Relaxed structures from a DFT study of Sn at the Σ3 (112)[1-10] symmetric tilt grain boundary in bcc Mo

They can include metastable forms and reference structures, such as a clean host or a free molecule. Learned potentials proposed many of the starting structures, and made any amorphous part.

A periodic cell (119 Mo and 1 Sn atoms), relaxed in r2SCAN with the first 18 atoms held:
120
Lattice="8.9117 0 0 4.4559 8.186 0 0 0 25.8702" pbc="T T T"
Mo 2.228 0.467 0
Mo 6.684 0.467 0
Mo 2.228 3.196 0
Mo 6.684 3.196 0
Mo 6.684 5.924 0
Mo 11.14 5.924 0
Mo 4.456 2.271 1.358
Mo 8.912 2.271 1.358
Mo 4.456 5 1.358
Mo 8.912 5 1.358
Mo 4.456 7.728 1.358
Mo 8.912 7.728 1.358
Mo 4.456 2.271 24.513
Mo 8.912 2.271 24.513
Mo 4.456 5 24.513
Mo 8.912 5 24.513
Mo 4.456 7.728 24.513
Mo 8.912 7.728 24.513
Mo 2.226 1.377 2.61
Mo 6.684 1.377 2.611
Mo 6.683 4.104 2.607
Mo 11.138 4.104 2.608
Mo 6.683 6.834 2.607
Mo 11.138 6.834 2.607
Mo 4.453 0.455 3.893
Mo 8.909 0.455 3.898
Mo 4.454 3.183 3.894
Mo 8.909 3.187 3.894
Mo 4.453 5.91 3.891
Mo 8.909 5.908 3.899
Mo 2.221 2.283 5.173
Mo 6.683 2.283 5.173
Mo 6.679 5.015 5.174
Mo 11.137 5.015 5.173
Mo 6.68 7.738 5.175
Mo 11.136 7.738 5.175
Mo 4.452 1.381 6.464
Mo 8.908 1.384 6.452
Mo 4.452 4.109 6.466
Mo 8.909 4.1 6.478
Mo 4.453 6.839 6.458
Mo 8.909 6.836 6.459
Mo 2.237 0.478 7.743
Mo 6.669 0.478 7.743
Mo 2.216 3.214 7.744
Mo 6.689 3.213 7.745
Mo 6.687 5.929 7.751
Mo 11.131 5.928 7.752
Mo 4.452 2.312 9.023
Mo 4.452 5.017 9.032
Mo 8.907 5.06 9.04
Mo 4.45 7.733 8.978
Mo 8.908 7.751 9.031
Mo 8.908 2.291 9.055
Mo 2.276 1.41 10.288
Mo 6.626 1.411 10.288
Mo 6.678 4.117 10.317
Mo 11.135 4.117 10.319
Mo 6.653 6.844 10.341
Mo 11.159 6.843 10.343
Mo 4.449 0.492 11.563
Sn 8.906 0.52 11.608
Mo 4.449 3.226 11.582
Mo 8.905 3.323 11.573
Mo 4.45 5.865 11.587
Mo 8.905 5.969 11.576
Mo 2.214 2.255 12.944
Mo 6.682 2.253 12.942
Mo 6.681 4.973 12.964
Mo 11.126 4.973 12.965
Mo 6.722 7.675 12.981
Mo 11.085 7.677 12.979
Mo 4.448 0.41 14.293
Mo 8.904 0.416 14.349
Mo 4.448 3.141 14.286
Mo 8.904 3.156 14.309
Mo 4.447 5.875 14.322
Mo 8.904 5.875 14.305
Mo 2.224 1.334 15.57
Mo 6.673 1.334 15.569
Mo 2.22 4.058 15.565
Mo 6.678 4.057 15.563
Mo 6.681 6.78 15.563
Mo 11.128 6.781 15.564
Mo 4.45 2.248 16.832
Mo 8.906 2.252 16.846
Mo 4.451 4.977 16.843
Mo 8.906 4.978 16.849
Mo 4.45 7.71 16.844
Mo 8.907 7.709 16.842
Mo 2.224 0.434 18.125
Mo 6.678 0.435 18.126
Mo 2.223 3.164 18.126
Mo 6.68 3.164 18.126
Mo 6.677 5.892 18.124
Mo 11.137 5.892 18.124
Mo 4.451 1.346 19.41
Mo 8.907 1.343 19.412
Mo 4.452 4.072 19.409
Mo 8.907 4.074 19.41
Mo 4.452 6.801 19.416
Mo 8.907 6.803 19.412
Mo 2.223 2.256 20.7
Mo 6.68 2.256 20.701
Mo 6.681 4.985 20.703
Mo 11.135 4.986 20.704
Mo 6.68 7.713 20.702
Mo 11.136 7.713 20.703
Mo 4.453 0.437 21.978
Mo 8.909 0.438 21.979
Mo 4.453 3.166 21.978
Mo 8.909 3.164 21.979
Mo 4.453 5.893 21.977
Mo 8.908 5.893 21.978
Mo 2.227 1.366 23.263
Mo 6.683 1.366 23.263
Mo 6.683 4.094 23.262
Mo 11.139 4.094 23.263
Mo 6.683 6.824 23.263
Mo 11.138 6.824 23.263

A periodic cell (119 Mo and 1 Sn atoms), relaxed in r2SCAN with the first 18 atoms held:
120
Lattice="8.9117 0 0 4.4559 8.186 0 0 0 25.8702" pbc="T T T"
Mo 2.228 0.467 0
Mo 6.684 0.467 0
Mo 2.228 3.196 0
Mo 6.684 3.196 0
Mo 6.684 5.924 0
Mo 11.14 5.924 0
Mo 4.456 2.271 1.358
Mo 8.912 2.271 1.358
Mo 4.456 5 1.358
Mo 8.912 5 1.358
Mo 4.456 7.728 1.358
Mo 8.912 7.728 1.358
Mo 4.456 2.271 24.513
Mo 8.912 2.271 24.513
Mo 4.456 5 24.513
Mo 8.912 5 24.513
Mo 4.456 7.728 24.513
Mo 8.912 7.728 24.513
Mo 2.227 1.372 2.608
Mo 6.683 1.371 2.609
Mo 6.682 4.1 2.607
Mo 11.138 4.1 2.607
Mo 6.683 6.83 2.609
Mo 11.138 6.829 2.608
Mo 4.453 0.447 3.892
Mo 8.908 0.446 3.891
Mo 4.453 3.175 3.894
Mo 8.909 3.175 3.893
Mo 4.452 5.902 3.893
Mo 8.909 5.902 3.892
Mo 2.223 2.268 5.171
Mo 6.68 2.27 5.172
Mo 6.68 4.998 5.171
Mo 11.136 5 5.171
Mo 6.68 7.724 5.168
Mo 11.135 7.726 5.175
Mo 4.452 1.364 6.461
Mo 8.908 1.363 6.46
Mo 4.45 4.093 6.459
Mo 8.91 4.094 6.459
Mo 4.455 6.826 6.458
Mo 8.906 6.825 6.458
Mo 2.225 0.456 7.74
Mo 6.68 0.456 7.746
Mo 2.224 3.189 7.74
Mo 6.679 3.186 7.752
Mo 6.68 5.912 7.753
Mo 11.136 5.911 7.76
Mo 4.461 2.281 9.018
Mo 8.897 2.281 9.017
Mo 4.445 5.017 9.019
Mo 8.913 5.016 9.019
Mo 4.448 7.737 9.035
Mo 8.91 7.737 9.034
Mo 2.221 1.35 10.262
Mo 6.678 1.351 10.319
Mo 2.221 4.082 10.307
Mo 6.678 4.087 10.315
Mo 6.678 6.799 10.314
Mo 11.133 6.829 10.32
Mo 4.484 3.206 11.546
Mo 8.868 3.208 11.547
Mo 4.44 0.453 11.582
Mo 8.912 0.453 11.58
Mo 4.441 5.917 11.57
Mo 8.912 5.917 11.57
Sn 2.22 2.191 12.936
Mo 6.675 2.25 12.939
Mo 6.674 4.971 12.938
Mo 11.129 5.036 12.938
Mo 6.674 7.581 12.939
Mo 11.133 7.731 12.938
Mo 4.439 0.443 14.291
Mo 8.912 0.443 14.292
Mo 4.484 3.197 14.325
Mo 8.867 3.196 14.324
Mo 4.44 5.906 14.301
Mo 8.91 5.908 14.301
Mo 2.22 1.343 15.611
Mo 6.677 1.344 15.555
Mo 2.22 4.074 15.565
Mo 6.677 4.082 15.559
Mo 6.677 6.793 15.559
Mo 11.133 6.823 15.553
Mo 4.448 7.73 16.838
Mo 8.909 7.731 16.838
Mo 4.461 2.275 16.855
Mo 8.896 2.274 16.855
Mo 4.444 5.01 16.854
Mo 8.913 5.009 16.853
Mo 6.679 0.449 18.126
Mo 2.224 0.45 18.131
Mo 2.224 3.183 18.132
Mo 6.679 3.181 18.12
Mo 6.679 5.906 18.119
Mo 11.135 5.905 18.111
Mo 4.452 1.359 19.411
Mo 8.908 1.359 19.411
Mo 4.45 4.089 19.413
Mo 8.909 4.089 19.412
Mo 4.454 6.821 19.414
Mo 8.906 6.82 19.413
Mo 2.224 2.265 20.7
Mo 6.68 2.268 20.701
Mo 6.68 4.996 20.7
Mo 11.136 4.998 20.701
Mo 6.68 7.721 20.704
Mo 11.136 7.723 20.697
Mo 4.454 0.444 21.979
Mo 8.909 0.444 21.98
Mo 4.454 3.173 21.977
Mo 8.909 3.173 21.978
Mo 4.453 5.9 21.979
Mo 8.909 5.9 21.98
Mo 2.227 1.371 23.263
Mo 6.683 1.369 23.262
Mo 6.683 4.098 23.264
Mo 11.139 4.098 23.263
Mo 6.683 6.828 23.262
Mo 11.138 6.827 23.263

A periodic cell (119 Mo and 1 Sn atoms), relaxed in r2SCAN with the first 18 atoms held:
120
Lattice="8.9117 0 0 4.4559 8.186 0 0 0 25.8702" pbc="T T T"
Mo 2.228 0.467 0
Mo 6.684 0.467 0
Mo 2.228 3.196 0
Mo 6.684 3.196 0
Mo 6.684 5.924 0
Mo 11.14 5.924 0
Mo 4.456 2.271 1.358
Mo 8.912 2.271 1.358
Mo 4.456 5 1.358
Mo 8.912 5 1.358
Mo 4.456 7.728 1.358
Mo 8.912 7.728 1.358
Mo 4.456 2.271 24.513
Mo 8.912 2.271 24.513
Mo 4.456 5 24.513
Mo 8.912 5 24.513
Mo 4.456 7.728 24.513
Mo 8.912 7.728 24.513
Mo 2.227 1.366 2.612
Mo 6.683 1.369 2.61
Mo 6.683 4.098 2.609
Mo 11.139 4.099 2.611
Mo 6.683 6.823 2.605
Mo 11.139 6.823 2.615
Mo 4.453 0.44 3.896
Mo 8.911 0.44 3.896
Mo 4.451 3.171 3.893
Mo 8.913 3.171 3.893
Mo 4.456 5.903 3.894
Mo 8.907 5.902 3.894
Mo 2.224 2.263 5.16
Mo 6.68 2.261 5.177
Mo 6.68 4.989 5.179
Mo 11.137 4.98 5.185
Mo 6.681 7.719 5.174
Mo 11.136 7.716 5.173
Mo 4.465 1.355 6.454
Mo 8.897 1.355 6.454
Mo 4.444 4.091 6.455
Mo 8.918 4.091 6.455
Mo 4.446 6.805 6.462
Mo 8.917 6.805 6.461
Mo 2.224 0.424 7.686
Mo 6.682 0.428 7.751
Mo 2.225 3.164 7.767
Mo 6.681 3.179 7.751
Mo 6.681 5.885 7.753
Mo 11.137 5.926 7.76
Mo 4.512 2.286 9.001
Mo 8.849 2.287 9.001
Mo 4.455 4.997 9.031
Mo 8.905 4.997 9.031
Mo 4.467 7.727 9.053
Mo 8.892 7.728 9.052
Sn 2.223 1.342 10.347
Mo 6.678 1.333 10.324
Mo 6.679 4.062 10.336
Mo 11.134 4.14 10.311
Mo 6.679 6.724 10.329
Mo 11.135 6.788 10.324
Mo 4.512 0.394 11.626
Mo 8.843 0.394 11.623
Mo 4.439 3.153 11.572
Mo 8.916 3.151 11.573
Mo 4.445 5.881 11.597
Mo 8.91 5.881 11.596
Mo 6.675 4.967 12.944
Mo 6.675 7.705 12.943
Mo 11.133 7.711 12.947
Mo 2.221 2.294 12.998
Mo 6.676 2.269 12.953
Mo 11.131 4.993 12.954
Mo 4.447 0.478 14.318
Mo 8.906 0.479 14.317
Mo 4.45 3.206 14.305
Mo 8.903 3.208 14.305
Mo 4.445 5.929 14.306
Mo 8.907 5.929 14.306
Mo 6.677 6.833 15.541
Mo 2.221 1.371 15.566
Mo 6.678 1.368 15.553
Mo 6.678 4.097 15.56
Mo 11.133 4.1 15.566
Mo 11.134 6.827 15.564
Mo 4.451 2.296 16.845
Mo 8.907 2.297 16.846
Mo 4.454 5.026 16.843
Mo 8.903 5.025 16.842
Mo 4.452 7.753 16.842
Mo 8.906 7.752 16.842
Mo 2.224 0.467 18.12
Mo 6.68 0.468 18.122
Mo 2.224 3.196 18.122
Mo 6.68 3.196 18.122
Mo 6.679 5.925 18.123
Mo 11.136 5.925 18.124
Mo 4.452 1.373 19.412
Mo 8.908 1.373 19.413
Mo 4.452 4.102 19.411
Mo 8.908 4.104 19.412
Mo 4.453 6.83 19.412
Mo 8.908 6.829 19.411
Mo 2.225 2.278 20.699
Mo 6.681 2.279 20.699
Mo 6.681 5.007 20.698
Mo 11.137 5.007 20.7
Mo 6.681 7.736 20.699
Mo 11.136 7.736 20.699
Mo 4.453 0.452 21.977
Mo 8.91 0.452 21.977
Mo 4.454 3.181 21.977
Mo 8.909 3.181 21.977
Mo 4.454 5.91 21.976
Mo 8.91 5.91 21.977
Mo 2.227 1.374 23.262
Mo 6.683 1.374 23.262
Mo 6.683 4.102 23.263
Mo 11.14 4.103 23.262
Mo 6.684 6.83 23.262
Mo 11.139 6.831 23.262

A slab (119 Mo and 1 Sn atoms), relaxed in r2SCAN with the first 18 atoms held:
120
Lattice="8.9117 0 0 4.4559 8.186 0 0 0 37.14" pbc="T T F"
Mo 4.454 2.361 16.59
Mo 8.91 2.361 16.59
Mo 4.454 5.09 16.59
Mo 8.91 5.09 16.59
Mo 4.454 7.818 16.59
Mo 8.91 7.818 16.59
Mo 2.226 0.507 17.919
Mo 6.682 0.507 17.919
Mo 2.226 3.236 17.919
Mo 6.682 3.236 17.919
Mo 6.682 5.965 17.919
Mo 11.138 5.965 17.919
Mo 4.454 2.205 19.281
Mo 8.91 2.205 19.281
Mo 4.454 4.934 19.281
Mo 8.91 4.934 19.281
Mo 4.454 7.663 19.281
Mo 8.91 7.663 19.281
Mo 4.452 0.481 6.511
Mo 8.908 0.481 6.511
Mo 4.452 3.21 6.511
Mo 8.908 3.21 6.511
Mo 4.452 5.939 6.511
Mo 8.908 5.939 6.511
Mo 2.224 1.406 7.585
Mo 6.68 1.406 7.585
Mo 6.68 4.135 7.585
Mo 11.136 4.135 7.585
Mo 6.68 6.864 7.585
Mo 11.136 6.863 7.585
Mo 4.454 2.391 8.878
Mo 8.91 2.391 8.878
Mo 4.454 5.12 8.878
Mo 8.91 5.12 8.878
Mo 4.454 7.849 8.878
Mo 8.91 7.849 8.878
Mo 2.226 0.546 10.158
Mo 6.682 0.546 10.157
Mo 2.226 3.275 10.158
Mo 6.682 3.275 10.158
Mo 6.682 6.003 10.158
Mo 11.138 6.003 10.158
Mo 4.454 1.45 11.486
Mo 8.91 1.45 11.486
Mo 4.454 4.178 11.486
Mo 8.91 4.178 11.486
Mo 4.454 6.907 11.485
Mo 8.91 6.907 11.486
Mo 2.226 2.341 12.752
Mo 6.682 2.341 12.752
Mo 6.682 5.07 12.752
Mo 11.138 5.069 12.752
Mo 6.682 7.798 12.752
Mo 11.138 7.798 12.752
Mo 4.455 0.535 14.034
Mo 8.91 0.535 14.034
Mo 4.454 3.264 14.034
Mo 8.91 3.264 14.034
Mo 4.454 5.993 14.034
Mo 8.91 5.993 14.034
Mo 2.226 1.451 15.31
Mo 6.683 1.451 15.311
Mo 6.682 4.18 15.31
Mo 11.138 4.179 15.311
Mo 6.682 6.909 15.311
Mo 11.138 6.908 15.311
Mo 2.227 1.325 20.532
Mo 6.683 1.323 20.533
Mo 2.226 4.052 20.535
Mo 6.682 4.053 20.532
Mo 6.683 6.784 20.538
Mo 11.138 6.782 20.533
Mo 4.455 0.399 21.828
Mo 8.91 0.398 21.828
Mo 4.455 3.124 21.832
Mo 8.911 3.124 21.832
Mo 4.453 5.852 21.829
Mo 8.911 5.852 21.829
Mo 2.227 2.219 23.11
Mo 6.684 2.226 23.103
Mo 6.683 4.951 23.101
Mo 11.139 4.955 23.104
Mo 6.683 7.677 23.097
Mo 11.139 7.679 23.104
Mo 4.455 1.299 24.4
Mo 8.913 1.299 24.4
Mo 4.452 4.03 24.395
Mo 8.916 4.03 24.395
Mo 4.459 6.765 24.391
Mo 8.909 6.764 24.391
Mo 2.229 0.407 25.678
Mo 6.684 0.403 25.657
Mo 2.228 3.132 25.655
Mo 6.684 3.127 25.665
Mo 6.684 5.86 25.664
Mo 11.14 5.856 25.675
Mo 4.457 2.231 26.982
Mo 8.912 2.231 26.982
Mo 4.444 4.961 26.974
Mo 8.923 4.961 26.973
Mo 4.454 7.687 26.996
Mo 8.914 7.687 26.997
Mo 2.228 1.321 28.226
Mo 6.684 4.069 28.248
Mo 6.685 1.344 28.257
Mo 2.229 4.045 28.293
Mo 6.684 6.763 28.255
Mo 11.14 6.835 28.274
Mo 4.489 3.128 29.526
Mo 8.878 3.13 29.526
Mo 4.438 5.83 29.543
Mo 8.932 5.831 29.543
Mo 4.413 0.384 29.58
Mo 8.955 0.385 29.578
Mo 6.685 2.168 30.631
Mo 6.682 4.856 30.634
Mo 11.14 4.923 30.612
Mo 6.683 7.494 30.625
Mo 11.142 7.696 30.62
Sn 2.227 2.09 31.067

A slab (120 Mo and 1 Sn atoms), relaxed in r2SCAN with the first 18 atoms held:
121
Lattice="8.9117 0 0 4.4559 8.186 0 0 0 37.14" pbc="T T F"
Mo 4.454 2.361 16.59
Mo 8.91 2.361 16.59
Mo 4.454 5.09 16.59
Mo 8.91 5.09 16.59
Mo 4.454 7.818 16.59
Mo 8.91 7.818 16.59
Mo 2.226 0.507 17.919
Mo 6.682 0.507 17.919
Mo 2.226 3.236 17.919
Mo 6.682 3.236 17.919
Mo 6.682 5.965 17.919
Mo 11.138 5.965 17.919
Mo 4.454 2.205 19.281
Mo 8.91 2.205 19.281
Mo 4.454 4.934 19.281
Mo 8.91 4.934 19.281
Mo 4.454 7.663 19.281
Mo 8.91 7.663 19.281
Mo 4.452 0.484 6.512
Mo 8.908 0.484 6.512
Mo 4.452 3.212 6.511
Mo 8.908 3.212 6.512
Mo 4.452 5.941 6.512
Mo 8.908 5.941 6.512
Mo 2.224 1.408 7.586
Mo 6.68 1.408 7.586
Mo 6.68 4.137 7.586
Mo 11.136 4.137 7.586
Mo 6.68 6.865 7.586
Mo 11.136 6.865 7.586
Mo 4.454 2.393 8.879
Mo 8.91 2.394 8.879
Mo 4.454 5.122 8.879
Mo 8.91 5.122 8.879
Mo 4.454 7.851 8.879
Mo 8.91 7.851 8.879
Mo 2.226 0.548 10.158
Mo 6.682 0.548 10.158
Mo 2.226 3.276 10.158
Mo 6.682 3.276 10.158
Mo 6.682 6.005 10.158
Mo 11.138 6.005 10.158
Mo 4.454 1.451 11.486
Mo 8.91 1.451 11.486
Mo 4.454 4.18 11.486
Mo 8.91 4.18 11.486
Mo 4.454 6.909 11.486
Mo 8.91 6.909 11.486
Mo 2.226 2.342 12.752
Mo 6.682 2.342 12.752
Mo 6.682 5.071 12.752
Mo 11.138 5.071 12.752
Mo 6.682 7.799 12.752
Mo 11.138 7.799 12.752
Mo 4.454 0.537 14.035
Mo 8.91 0.536 14.035
Mo 4.454 3.265 14.035
Mo 8.91 3.265 14.035
Mo 4.454 5.994 14.034
Mo 8.91 5.994 14.035
Mo 2.226 1.452 15.311
Mo 6.682 1.452 15.311
Mo 6.682 4.18 15.311
Mo 11.138 4.18 15.311
Mo 6.682 6.909 15.311
Mo 11.138 6.909 15.311
Mo 2.226 1.325 20.534
Mo 6.681 1.325 20.534
Mo 2.226 4.055 20.535
Mo 6.681 4.056 20.535
Mo 6.681 6.783 20.534
Mo 11.137 6.784 20.534
Mo 4.453 0.397 21.831
Mo 8.909 0.397 21.831
Mo 4.453 3.126 21.832
Mo 8.909 3.127 21.829
Mo 4.452 5.856 21.831
Mo 8.909 5.857 21.832
Mo 2.223 2.227 23.102
Mo 6.681 2.227 23.102
Mo 6.681 4.955 23.098
Mo 11.135 4.955 23.098
Mo 6.681 7.684 23.104
Mo 11.136 7.684 23.105
Mo 4.452 1.302 24.398
Mo 8.908 1.311 24.395
Mo 4.452 4.03 24.395
Mo 8.908 4.034 24.398
Mo 4.452 6.761 24.393
Mo 8.908 6.762 24.399
Mo 2.225 0.411 25.663
Mo 6.678 0.412 25.663
Mo 2.224 3.14 25.663
Mo 6.68 3.14 25.663
Mo 6.687 5.865 25.667
Mo 11.128 5.866 25.667
Mo 4.451 2.229 26.99
Mo 8.906 2.237 26.99
Mo 4.451 4.964 26.983
Mo 8.907 4.959 27
Mo 4.451 7.684 26.965
Mo 8.907 7.687 27.002
Mo 2.225 1.35 28.254
Mo 6.676 1.349 28.254
Mo 2.221 4.081 28.266
Mo 6.679 4.082 28.267
Mo 6.684 6.806 28.259
Mo 11.129 6.806 28.259
Mo 8.906 0.331 29.478
Mo 4.449 3.109 29.539
Mo 4.449 5.814 29.534
Mo 4.45 0.353 29.586
Mo 8.905 3.112 29.604
Mo 8.905 5.836 29.578
Mo 2.241 2.19 30.648
Mo 6.659 2.189 30.648
Mo 6.654 4.921 30.649
Mo 11.157 4.922 30.649
Mo 6.635 7.645 30.676
Mo 11.175 7.644 30.677
Sn 8.905 1.265 32.137
